Relaxed structures: ZrRuC

In ZrRuC, every Zr atom was replaced by Hf or Ta. Each began in the structure of ZrRuC, and the atoms and the lattice relaxed within its symmetry.

ZrRuC (P-62m), relaxed in r2SCAN (our DFT code):
{"group": "P-62m", "cell": {"a": 6.308, "c": 3.301}, "sites": [["C", "1a", 0, 0, 0], ["C", "2d", "1/3", "2/3", 0.5], ["Ru", "3g", 0, 0.7611, 0.5], ["Zr", "3f", 0, 0.4126, 0]]}

ZrRuC (P-62m), relaxed in PBEsol (our DFT code):
{"group": "P-62m", "cell": {"a": 6.261, "c": 3.278}, "sites": [["C", "1a", 0, 0, 0], ["C", "2d", "1/3", "2/3", 0.5], ["Ru", "3g", 0, 0.7608, 0.5], ["Zr", "3f", 0, 0.413, 0]]}

ZrRuC (P-62m), relaxed in MS0 (VASP):
{"group": "P-62m", "cell": {"a": 6.327, "c": 3.272}, "sites": [["C", "1a", 0, 0, 0], ["C", "2d", "1/3", "2/3", 0.5], ["Ru", "3g", 0, 0.7622, 0.5], ["Zr", "3f", 0, 0.414, 0]]}

HfRuC (P-62m), relaxed in r2SCAN (our DFT code):
{"group": "P-62m", "cell": {"a": 6.281, "c": 3.263}, "sites": [["C", "1a", 0, 0, 0], ["C", "2d", "1/3", "2/3", 0.5], ["Hf", "3f", 0, 0.4136, 0], ["Ru", "3g", 0, 0.7605, 0.5]]}

HfRuC (P-62m), relaxed in PBEsol (our DFT code):
{"group": "P-62m", "cell": {"a": 6.239, "c": 3.248}, "sites": [["C", "1a", 0, 0, 0], ["C", "2d", "1/3", "2/3", 0.5], ["Hf", "3f", 0, 0.4139, 0], ["Ru", "3g", 0, 0.7604, 0.5]]}

HfRuC (P-62m), relaxed in MS0 (VASP):
{"group": "P-62m", "cell": {"a": 6.283, "c": 3.221}, "sites": [["C", "1a", 0, 0, 0], ["C", "2d", "1/3", "2/3", 0.5], ["Hf", "3f", 0, 0.4148, 0], ["Ru", "3g", 0, 0.7611, 0.5]]}

TaRuC (P-62m), unstable to distortion according to a learned potential, relaxed in PBEsol (our DFT code):
{"group": "P-62m", "cell": {"a": 6.035, "c": 3.296}, "sites": [["C", "1a", 0, 0, 0], ["C", "2d", "1/3", "2/3", 0.5], ["Ru", "3g", 0, 0.756, 0.5], ["Ta", "3f", 0, 0.4145, 0]]}

TaRuC (P-62m), unstable to distortion according to a learned potential, relaxed in MS0 (VASP):
{"group": "P-62m", "cell": {"a": 6.071, "c": 3.28}, "sites": [["C", "1a", 0, 0, 0], ["C", "2d", "1/3", "2/3", 0.5], ["Ru", "3g", 0, 0.7571, 0.5], ["Ta", "3f", 0, 0.4156, 0]]}

TaRuC (P-62m), held on the lattice of ZrRuC, relaxed in r2SCAN (our DFT code):
{"group": "P-62m", "cell": {"a": 6.308, "c": 3.301}, "sites": [["C", "1a", 0, 0, 0], ["C", "2d", "1/3", "2/3", 0.5], ["Ru", "3g", 0, 0.7633, 0.5], ["Ta", "3f", 0, 0.4194, 0]]}

TaRuC (P-62m), held on the lattice of ZrRuC, relaxed in PBEsol (our DFT code):
{"group": "P-62m", "cell": {"a": 6.261, "c": 3.278}, "sites": [["C", "1a", 0, 0, 0], ["C", "2d", "1/3", "2/3", 0.5], ["Ru", "3g", 0, 0.763, 0.5], ["Ta", "3f", 0, 0.4189, 0]]}

TaRuC (P-62m), held on the lattice of ZrRuC, relaxed in MS0 (VASP):
{"group": "P-62m", "cell": {"a": 6.327, "c": 3.271}, "sites": [["C", "1a", 0, 0, 0], ["C", "2d", "1/3", "2/3", 0.5], ["Ru", "3g", 0, 0.7645, 0.5], ["Ta", "3f", 0, 0.4204, 0]]}
